Relaxed point defects in MgZn3O4 (I-42m)

Each is one defect in a periodic cell, named by the atoms that it adds and removes. Nearby atoms may have rearranged, and its site needn't be the most stable one. Unless it was free, the lattice is the bulk crystal's, which may come from another functional.

One Zn vacancy (Mg20O80Zn59, charge -2), relaxed in r2SCAN+rVV10:
159
Lattice="9.0814 4.5407 -9.0772 4.5407 -9.0814 -9.0772 -4.5407 9.0814 -9.0772" pbc="T T T"
O 7.828 5.562 -23.704
Mg 6.826 2.286 -22.702
Mg 6.838 6.825 -22.724
O 5.698 1.147 -21.579
O 10.24 1.115 -21.553
O 5.678 5.712 -21.552
O 7.96 3.36 -21.539
Zn 6.834 4.55 -20.465
Zn 6.808 0.003 -20.419
Zn 11.359 -0.027 -20.385
Zn 9.096 2.247 -20.411
Zn 4.56 2.285 -20.434
Zn 4.553 6.832 -20.418
O 10.168 -1.149 -19.306
O 7.957 1.112 -19.265
O 3.446 1.154 -19.302
O 5.691 3.432 -19.294
O 3.423 5.683 -19.283
O 7.965 5.669 -19.288
O 5.671 7.976 -19.264
Zn 6.811 2.27 -18.162
Mg 9.081 4.53 -18.164
Mg 4.559 4.555 -18.167
Zn 6.831 6.819 -18.17
Zn 11.361 -2.274 -18.115
Mg -0.013 0.038 -18.116
Mg 4.522 0.021 -18.139
Mg 9.095 -0.015 -18.141
Zn 2.25 2.273 -18.102
Zn 2.278 6.813 -18.146
Mg 4.544 9.102 -18.143
O 1.249 1.022 -17.126
O 10.171 -3.445 -17.046
O 3.448 -1.146 -17.007
O 7.949 -1.134 -17.022
O 5.668 1.141 -17.021
O 10.172 1.147 -17.01
O 3.447 3.444 -17.04
O 7.943 3.426 -17.028
O 1.135 5.689 -17.035
O 5.682 5.689 -17.04
O 3.42 7.972 -17.026
O 5.671 10.222 -17.018
O 3.399 12.478 -17.033
Zn 11.375 -4.504 -15.877
Zn 4.555 -2.283 -15.878
Zn 9.102 -2.279 -15.893
Zn 2.24 0.029 -15.877
Zn 6.806 0.001 -15.889
Zn 4.515 2.278 -15.88
Zn 9.066 2.277 -15.876
Zn 2.243 4.51 -15.878
Zn 6.798 4.547 -15.889
Zn 4.55 6.822 -15.889
Zn 2.268 9.083 -15.872
Zn 4.546 11.386 -15.875
O 10.2 -5.718 -14.754
O 3.417 5.721 -14.752
O 3.415 -3.414 -14.732
O 7.944 -3.405 -14.746
O 1.172 -1.173 -14.716
O 5.701 -1.153 -14.735
O 10.196 -1.134 -14.733
O 3.422 1.132 -14.722
O 7.916 1.153 -14.736
O 5.677 3.407 -14.743
O 7.927 5.693 -14.74
O 1.128 7.941 -14.743
O 5.697 7.95 -14.741
O 3.407 10.226 -14.745
O 1.248 3.523 -14.629
Zn 0 0.022 -13.653
Zn -0.002 4.525 -13.652
Zn 4.548 -4.558 -13.601
Zn 9.123 -4.53 -13.626
Mg 2.283 -2.293 -13.6
Mg 6.83 -2.276 -13.616
Zn 4.544 -0.014 -13.61
Zn 9.075 0.009 -13.622
Mg 2.238 2.262 -13.645
Mg 6.789 2.276 -13.615
Zn 4.498 4.535 -13.628
Zn 9.066 4.555 -13.598
Mg 2.249 6.797 -13.625
Mg 6.799 6.811 -13.604
Zn -0.004 9.081 -13.604
Zn 4.538 9.079 -13.612
O 3.399 -5.696 -12.482
O 7.955 -5.671 -12.504
O 5.702 -3.403 -12.497
O 3.412 -1.162 -12.481
O 7.935 -1.137 -12.484
O 1.158 1.123 -12.471
O 5.688 1.135 -12.483
O 10.206 1.154 -12.484
O -1.161 3.42 -12.471
O 3.4 3.376 -12.478
O 7.919 3.397 -12.494
O 1.115 5.725 -12.459
O 5.662 5.674 -12.5
O 3.375 7.939 -12.503
O -1.168 7.967 -12.471
Zn -0.005 2.269 -11.384
Zn 2.241 4.533 -11.385
Zn 4.512 6.803 -11.359
Zn 4.538 -6.81 -11.309
Zn 6.828 -4.545 -11.342
Zn 4.558 -2.289 -11.341
Zn 2.27 -0.021 -11.35
Zn 6.812 0.001 -11.338
Zn 4.527 2.252 -11.35
Zn 9.065 2.28 -11.34
Zn 6.788 4.539 -11.346
Zn -2.272 4.562 -11.344
Zn -0.02 6.841 -11.331
Zn -2.287 9.114 -11.303
O 5.686 -5.656 -10.214
O 3.434 -3.414 -10.21
O 1.139 -1.146 -10.189
O 5.672 -1.127 -10.201
O 3.409 1.108 -10.194
O 7.948 1.127 -10.197
O 1.111 3.411 -10.211
O 5.652 3.397 -10.208
O -1.144 5.692 -10.183
O 3.385 5.653 -10.218
O 7.93 5.653 -10.219
O -3.442 7.955 -10.209
O 1.121 7.975 -10.185
Zn 2.273 -2.316 -9.061
Mg 4.532 -0.02 -9.071
Zn 2.252 2.263 -9.095
Zn 6.8 2.273 -9.069
Mg 4.516 4.525 -9.093
Mg -0.001 4.552 -9.087
Zn 2.268 6.813 -9.082
Zn -2.283 6.86 -9.056
Mg 4.548 -4.576 -9.04
O 3.283 -5.565 -8.059
O 1.115 1.121 -7.952
O 5.659 1.108 -7.953
O -1.117 3.421 -7.951
O 3.398 3.391 -7.961
O 3.403 -1.138 -7.946
O 1.14 5.653 -7.95
Zn 2.3 -4.57 -6.806
Zn 4.53 -2.298 -6.801
Zn 2.259 -0.013 -6.81
Zn -0.002 2.271 -6.804
Zn 4.53 2.254 -6.811
Zn 2.283 4.53 -6.805
Zn -2.266 4.551 -6.811
O 1.119 -1.128 -5.652
O 3.381 1.129 -5.663
O 1.15 3.388 -5.662
O 3.365 -3.365 -5.642
Mg 2.252 -2.249 -4.521
Mg 2.279 2.269 -4.527
O 1.135 1.157 -3.406
